Relaxed structures from a DFT study of MoO2Br2 adsorbed on Mo(321)

They can include metastable forms and reference structures, such as a clean host or a free molecule. Learned potentials proposed many of the starting structures, and made any amorphous part.

A slab (Br2Mo67O2), relaxed in rev-vdW-DF2 with the first 30 atoms held:
71
Lattice="9.9571 0 0 -1.9914 11.1768 0 0 0 25" pbc="T T F"
Mo 0 0 6
Mo 7.966 1.863 6
Mo 5.974 3.726 6
Mo 3.983 5.588 6
Mo 1.991 7.451 6
Mo 0 9.314 6
Mo 2.987 0.532 6.841
Mo 0.996 2.395 6.841
Mo 8.961 4.258 6.841
Mo 6.97 6.121 6.841
Mo 4.978 7.983 6.841
Mo 2.987 9.846 6.841
Mo 5.974 1.065 7.683
Mo 3.983 2.927 7.683
Mo 1.991 4.79 7.683
Mo 0 6.653 7.683
Mo 7.966 8.516 7.683
Mo 5.974 10.379 7.683
Mo 8.961 1.597 8.525
Mo 6.97 3.46 8.525
Mo 4.978 5.322 8.525
Mo 2.987 7.185 8.525
Mo 0.996 9.048 8.525
Mo -0.996 10.911 8.525
Mo 3.983 0.266 9.366
Mo 1.991 2.129 9.366
Mo 0 3.992 9.366
Mo 7.966 5.854 9.366
Mo 5.974 7.717 9.366
Mo 3.983 9.58 9.366
Mo 6.987 0.797 10.206
Mo 4.993 2.641 10.197
Mo 2.984 4.53 10.192
Mo 1.023 6.385 10.235
Mo -0.959 8.245 10.228
Mo 6.997 10.113 10.194
Mo 7.99 3.174 11.035
Mo 0.036 1.304 11.063
Mo 6.032 5.041 11.05
Mo 4.027 6.894 11.076
Mo 2.042 8.737 11.104
Mo 0.062 10.615 11.065
Mo 2.988 1.842 11.949
Mo 0.996 3.714 11.884
Mo -0.965 5.575 11.918
Mo 7.04 7.454 11.871
Mo 5.024 9.302 11.909
Mo 3.019 11.169 11.897
Mo 4.025 4.198 12.644
Mo 7.996 0.525 12.736
Mo 5.994 2.363 12.747
Mo 0.045 7.973 12.794
Mo 8.007 9.814 12.768
Mo 1.971 6.037 12.926
Mo 0.977 0.964 13.44
Mo 8.929 2.93 13.491
Mo 6.947 4.765 13.498
Mo 5.023 6.717 13.494
Mo 1.008 10.39 13.519
Mo 2.993 8.628 13.567
Mo 7.898 7.177 14.218
Mo 6.004 9.122 14.233
Mo 3.972 10.924 14.232
Mo 3.992 1.663 14.322
Mo -0.093 5.329 14.321
Mo 1.76 3.364 14.406
O 3.221 6.845 14.591
Mo 3.615 4.859 14.963
O 3.434 2.99 15.711
Br 6.212 5.578 15.999
Br -0.31 3.285 16.088

A slab (Br2Mo67O2), relaxed in rev-vdW-DF2 with the first 30 atoms held:
71
Lattice="9.9571 0 0 -1.9914 11.1768 0 0 0 25" pbc="T T F"
Mo 0 0 6
Mo 7.966 1.863 6
Mo 5.974 3.726 6
Mo 3.983 5.588 6
Mo 1.991 7.451 6
Mo 0 9.314 6
Mo 2.987 0.532 6.841
Mo 0.996 2.395 6.841
Mo 8.961 4.258 6.841
Mo 6.97 6.121 6.841
Mo 4.978 7.983 6.841
Mo 2.987 9.846 6.841
Mo 5.974 1.065 7.683
Mo 3.983 2.927 7.683
Mo 1.991 4.79 7.683
Mo 0 6.653 7.683
Mo 7.966 8.516 7.683
Mo 5.974 10.379 7.683
Mo 8.961 1.597 8.525
Mo 6.97 3.46 8.525
Mo 4.978 5.322 8.525
Mo 2.987 7.185 8.525
Mo 0.996 9.048 8.525
Mo -0.996 10.911 8.525
Mo 3.983 0.266 9.366
Mo 1.991 2.129 9.366
Mo 0 3.992 9.366
Mo 7.966 5.854 9.366
Mo 5.974 7.717 9.366
Mo 3.983 9.58 9.366
Mo 6.993 0.792 10.221
Mo 5.002 2.653 10.215
Mo 3.012 4.526 10.211
Mo 1.014 6.378 10.204
Mo -0.979 8.24 10.192
Mo 6.987 10.112 10.224
Mo 0.032 1.307 11.058
Mo 8.016 3.162 11.066
Mo 6.013 5.028 11.07
Mo 4.013 6.917 11.08
Mo 2.031 8.773 11.074
Mo 0.039 10.615 11.06
Mo 3.025 1.85 11.896
Mo 1.034 3.704 11.896
Mo -0.983 5.561 11.907
Mo 6.97 7.438 11.878
Mo 4.991 9.305 11.89
Mo 3.032 11.15 11.92
Mo 2.022 6.098 12.743
Mo 0.003 7.96 12.719
Mo 7.953 9.807 12.723
Mo 7.977 0.498 12.781
Mo 6.002 2.389 12.772
Mo 4.003 4.246 12.754
Mo 0.963 1.138 13.49
Mo 8.966 2.937 13.498
Mo 6.954 4.752 13.482
Mo 5.01 6.721 13.482
Mo 0.975 10.381 13.51
Mo 2.982 8.502 13.633
Mo 3.945 1.62 14.2
Mo 1.971 3.505 14.24
Mo 4.008 10.88 14.227
Mo 0.024 5.333 14.286
Mo 7.881 7.088 14.32
Mo 6.03 9.085 14.345
Mo -0.191 8.681 15.219
O 7.715 8.824 15.467
O -0.488 6.706 15.633
Br 1.959 0.102 15.89
Br 2.235 8.392 16.184

A slab (Br2Mo67O2), relaxed in rev-vdW-DF2 with the first 30 atoms held:
71
Lattice="9.9571 0 0 -1.9914 11.1768 0 0 0 25" pbc="T T F"
Mo 0 0 6
Mo 7.966 1.863 6
Mo 5.974 3.726 6
Mo 3.983 5.588 6
Mo 1.991 7.451 6
Mo 0 9.314 6
Mo 2.987 0.532 6.841
Mo 0.996 2.395 6.841
Mo 8.961 4.258 6.841
Mo 6.97 6.121 6.841
Mo 4.978 7.983 6.841
Mo 2.987 9.846 6.841
Mo 5.974 1.065 7.683
Mo 3.983 2.927 7.683
Mo 1.991 4.79 7.683
Mo 0 6.653 7.683
Mo 7.966 8.516 7.683
Mo 5.974 10.379 7.683
Mo 8.961 1.597 8.525
Mo 6.97 3.46 8.525
Mo 4.978 5.322 8.525
Mo 2.987 7.185 8.525
Mo 0.996 9.048 8.525
Mo -0.996 10.911 8.525
Mo 3.983 0.266 9.366
Mo 1.991 2.129 9.366
Mo 0 3.992 9.366
Mo 7.966 5.854 9.366
Mo 5.974 7.717 9.366
Mo 3.983 9.58 9.366
Mo 6.992 0.801 10.21
Mo 5 2.656 10.217
Mo 3.005 4.505 10.196
Mo 1.008 6.388 10.214
Mo -0.988 8.253 10.198
Mo 6.993 10.12 10.221
Mo 2.016 8.781 11.043
Mo 0.056 1.302 11.08
Mo 8.014 3.166 11.072
Mo 6.005 5.043 11.061
Mo 4.016 6.904 11.068
Mo 0.048 10.605 11.076
Mo 3.011 1.823 11.94
Mo 1.024 3.715 11.931
Mo 8.956 5.589 11.876
Mo 6.975 7.458 11.86
Mo 5.03 9.31 11.892
Mo 3.019 11.149 11.922
Mo 2.017 6.102 12.676
Mo 7.984 0.535 12.764
Mo 5.988 2.381 12.76
Mo 3.993 4.246 12.759
Mo -0.005 7.957 12.766
Mo 7.985 9.828 12.77
Mo 0.992 1.088 13.488
Mo 8.943 2.925 13.486
Mo 6.96 4.838 13.463
Mo 5.009 6.63 13.508
Mo 2.966 8.521 13.51
Mo 0.989 10.338 13.639
Mo 3.971 1.594 14.238
Mo 5.99 9.032 14.208
Mo 3.982 10.967 14.225
Mo 2.029 3.609 14.31
Mo -0.13 5.293 14.295
Mo 7.981 7.237 14.371
Mo 1.203 7.313 15.213
O 1.592 5.283 15.43
O -0.706 6.717 15.762
Br 3.823 7.508 15.842
Br 0.609 9.676 16.187

A slab (Br2Mo67O2), relaxed in rev-vdW-DF2 with the first 30 atoms held:
71
Lattice="9.9571 0 0 -1.9914 11.1768 0 0 0 25" pbc="T T F"
Mo 0 0 6
Mo 7.966 1.863 6
Mo 5.974 3.726 6
Mo 3.983 5.588 6
Mo 1.991 7.451 6
Mo 0 9.314 6
Mo 2.987 0.532 6.841
Mo 0.996 2.395 6.841
Mo 8.961 4.258 6.841
Mo 6.97 6.121 6.841
Mo 4.978 7.983 6.841
Mo 2.987 9.846 6.841
Mo 5.974 1.065 7.683
Mo 3.983 2.927 7.683
Mo 1.991 4.79 7.683
Mo 0 6.653 7.683
Mo 7.966 8.516 7.683
Mo 5.974 10.379 7.683
Mo 8.961 1.597 8.525
Mo 6.97 3.46 8.525
Mo 4.978 5.322 8.525
Mo 2.987 7.185 8.525
Mo 0.996 9.048 8.525
Mo -0.996 10.911 8.525
Mo 3.983 0.266 9.366
Mo 1.991 2.129 9.366
Mo 0 3.992 9.366
Mo 7.966 5.854 9.366
Mo 5.974 7.717 9.366
Mo 3.983 9.58 9.366
Mo 6.987 0.795 10.202
Mo 4.99 2.655 10.199
Mo 3.004 4.529 10.224
Mo 1.016 6.385 10.213
Mo -0.968 8.256 10.215
Mo 6.99 10.111 10.207
Mo 0.036 1.303 11.064
Mo 8 3.181 11.059
Mo 6.016 5.052 11.08
Mo 4.02 6.888 11.097
Mo 2.029 8.746 11.072
Mo 0.05 10.614 11.067
Mo -0.966 5.579 11.841
Mo 2.999 1.863 11.934
Mo 1.009 3.718 11.893
Mo 7.028 7.441 11.896
Mo 5.01 9.305 11.901
Mo 3.004 11.148 11.91
Mo 6.005 2.32 12.718
Mo 4.022 4.185 12.747
Mo 7.981 0.498 12.751
Mo 1.992 6.072 12.82
Mo 0.027 7.956 12.774
Mo 7.99 9.85 12.765
Mo 0.957 1.044 13.486
Mo 8.908 2.965 13.467
Mo 6.953 4.747 13.527
Mo 2.95 8.556 13.538
Mo 0.982 10.402 13.491
Mo 4.978 6.744 13.566
Mo 8.027 7.168 14.187
Mo 5.942 9.058 14.219
Mo 3.933 10.95 14.239
Mo 4.002 1.693 14.308
Mo -0.05 5.326 14.297
Mo 1.77 3.307 14.361
O 5.223 4.977 14.589
Mo 3.314 5.229 15.16
O 3.455 3.204 15.552
Br 3.919 7.67 16.068
Br 1.082 4.918 16.624

A slab (Br2Mo67O2), relaxed in rev-vdW-DF2 with the first 30 atoms held:
71
Lattice="9.9571 0 0 -1.9914 11.1768 0 0 0 25" pbc="T T F"
Mo 0 0 6
Mo 7.966 1.863 6
Mo 5.974 3.726 6
Mo 3.983 5.588 6
Mo 1.991 7.451 6
Mo 0 9.314 6
Mo 2.987 0.532 6.841
Mo 0.996 2.395 6.841
Mo 8.961 4.258 6.841
Mo 6.97 6.121 6.841
Mo 4.978 7.983 6.841
Mo 2.987 9.846 6.841
Mo 5.974 1.065 7.683
Mo 3.983 2.927 7.683
Mo 1.991 4.79 7.683
Mo 0 6.653 7.683
Mo 7.966 8.516 7.683
Mo 5.974 10.379 7.683
Mo 8.961 1.597 8.525
Mo 6.97 3.46 8.525
Mo 4.978 5.322 8.525
Mo 2.987 7.185 8.525
Mo 0.996 9.048 8.525
Mo -0.996 10.911 8.525
Mo 3.983 0.266 9.366
Mo 1.991 2.129 9.366
Mo 0 3.992 9.366
Mo 7.966 5.854 9.366
Mo 5.974 7.717 9.366
Mo 3.983 9.58 9.366
Mo 6.98 0.792 10.213
Mo 5 2.648 10.22
Mo 3.016 4.518 10.22
Mo 1.016 6.389 10.196
Mo -0.983 8.251 10.207
Mo 6.993 10.107 10.205
Mo 0.039 1.314 11.086
Mo 8.016 3.168 11.067
Mo 6.019 5.017 11.089
Mo 4.031 6.886 11.055
Mo 2.02 8.749 11.057
Mo 0.035 10.639 11.075
Mo 3.016 1.856 11.902
Mo 1.058 3.718 11.887
Mo -0.957 5.571 11.904
Mo 6.999 7.453 11.894
Mo 5.004 9.271 11.887
Mo 2.996 11.151 11.893
Mo 0.015 7.97 12.737
Mo 7.98 0.472 12.752
Mo 5.983 2.376 12.788
Mo 3.998 4.233 12.775
Mo 2.022 6.1 12.759
Mo 7.983 9.821 12.768
Mo 1.004 1.04 13.547
Mo 8.959 2.982 13.515
Mo 6.95 4.909 13.546
Mo 4.971 6.676 13.505
Mo 2.937 8.468 13.479
Mo 0.974 10.413 13.476
Mo 1.967 3.446 14.217
Mo 0.014 5.39 14.222
Mo 7.945 7.18 14.236
Mo 4.011 1.601 14.343
Mo 5.976 8.98 14.315
Mo 3.878 10.721 14.261
O 7.136 3.133 14.564
Mo 7.606 1.241 15.163
O 5.573 1.155 15.533
Br 0.146 1.812 16.012
Br 5.92 10.203 16.627
